Relaxed structures: Pnma Sb2S3(100) on Cmc21 HfGeTe4(010)

1 cell of Sb2S3(100) on 1 of HfGeTe4(010), with [010] along [100]; the film is strained by +3.7% and −1.6% in the plane and −0.5% along its normal. The learned potential PET-MAD placed the film on the substrate, for up to three pairs of terminations. DFT then relaxed up to 6 Å on each side of the interface, with the rest of the substrate held and the rest of the film rigid, and the same atoms of each slab alone.

The interface (6 Ge, 6 Hf, 24 S, 16 Sb and 24 Te atoms), relaxed in r2SCAN+rVV10:
76
Lattice="3.9803 0 0 0 11.0356 0 0 0 60.48" pbc="T T F"
Te 0.003 10.693 7.185
Te 0.002 2.099 8.43
Te 1.984 8.017 8.772
Hf 1.988 0.031 9.312
Te 1.99 4.679 10.437
Ge 3.978 7.636 10.536
Ge 1.988 2.111 11.214
Te 3.98 10.209 11.319
Hf 0 5.528 12.439
Te 0 2.525 12.962
Te 1.99 7.589 13.27
Te 1.99 5.193 14.604
Te 1.99 10.711 15.222
Te 1.99 2.071 16.556
Te 0 8.043 16.864
Hf 0 0.01 17.387
Te 0 4.68 18.536
Ge 1.99 7.607 18.61
Ge 0 2.09 19.313
Te 1.99 10.198 19.387
Hf 1.99 5.528 20.536
Te 1.99 2.525 21.06
Te 0 7.589 21.368
Te 0 5.193 22.702
Te 0 10.711 23.319
Te 0 2.071 24.653
Te 1.99 8.043 24.961
Hf 1.991 0.014 25.483
Te 1.999 4.695 26.601
Ge 0.002 7.63 26.708
Ge 1.995 2.104 27.376
Te 0.001 10.207 27.499
Hf 0.01 5.527 28.603
Te 0.005 2.502 29.118
Te 2.009 7.595 29.48
Te 1.996 5.162 30.754
S 2.093 0.165 31.641
Sb 0.118 9.54 32.294
S 0.103 2.911 32.662
S 2.087 7.778 33.415
Sb 2.087 1.684 33.707
Sb 0.106 5.503 34.219
S 0.106 10.472 34.561
S 2.093 4.308 35.318
Sb 2.056 8.724 35.676
S 0.097 7.011 36.273
S 2.118 1.539 37.313
Sb 0.131 3.228 37.946
S 0.128 9.848 38.249
S 2.121 4.973 39.052
Sb 2.118 0.022 39.339
Sb 0.134 7.224 39.912
S 0.128 2.248 40.207
S 2.125 8.402 41.021
Sb 2.122 4.008 41.322
S 0.129 5.697 41.94
S 2.122 0.169 43.003
Sb 0.127 9.52 43.641
S 0.131 2.9 43.939
S 2.121 7.773 44.745
Sb 2.121 1.693 45.026
Sb 0.127 5.53 45.611
S 0.132 10.497 45.903
S 2.116 4.34 46.706
Sb 2.118 8.742 47.007
S 0.13 7.051 47.64
S 2.116 1.487 48.649
Sb 0.12 3.215 49.302
S 0.126 9.808 49.671
S 2.122 4.916 50.372
Sb 2.116 0.067 50.71
Sb 0.127 7.392 51.331
S 0.126 2.184 51.53
S 2.117 8.447 52.509
Sb 2.118 4.062 52.65
S 0.128 5.66 53.302

The strained slab of Pnma Sb2S3(100) alone (24 S and 16 Sb atoms), relaxed in r2SCAN+rVV10:
40
Lattice="3.9803 0 0 0 11.0356 0 0 0 35.84" pbc="T T F"
S 2.13 0.172 7.082
Sb 0.139 9.592 7.754
S 0.137 2.959 7.907
S 2.125 7.754 8.865
Sb 2.126 1.852 9.055
Sb 0.139 5.572 9.689
S 0.138 10.469 10.024
S 2.13 4.306 10.735
Sb 2.098 8.752 11.107
S 0.134 7.016 11.742
S 2.139 1.548 12.761
Sb 0.152 3.237 13.394
S 0.149 9.857 13.697
S 2.142 4.982 14.5
Sb 2.139 0.031 14.787
Sb 0.155 7.232 15.36
S 0.148 2.257 15.655
S 2.146 8.411 16.469
Sb 2.143 4.016 16.77
S 0.15 5.705 17.388
S 2.143 0.177 18.451
Sb 0.147 9.528 19.089
S 0.151 2.909 19.387
S 2.142 7.781 20.193
Sb 2.142 1.702 20.474
Sb 0.148 5.539 21.059
S 0.153 10.506 21.351
S 2.137 4.349 22.154
Sb 2.139 8.751 22.455
S 0.151 7.06 23.088
S 2.136 1.496 24.097
Sb 0.141 3.223 24.75
S 0.147 9.817 25.119
S 2.142 4.925 25.82
Sb 2.137 0.076 26.158
Sb 0.148 7.401 26.779
S 0.147 2.192 26.977
S 2.138 8.456 27.957
Sb 2.139 4.071 28.097
S 0.148 5.669 28.749
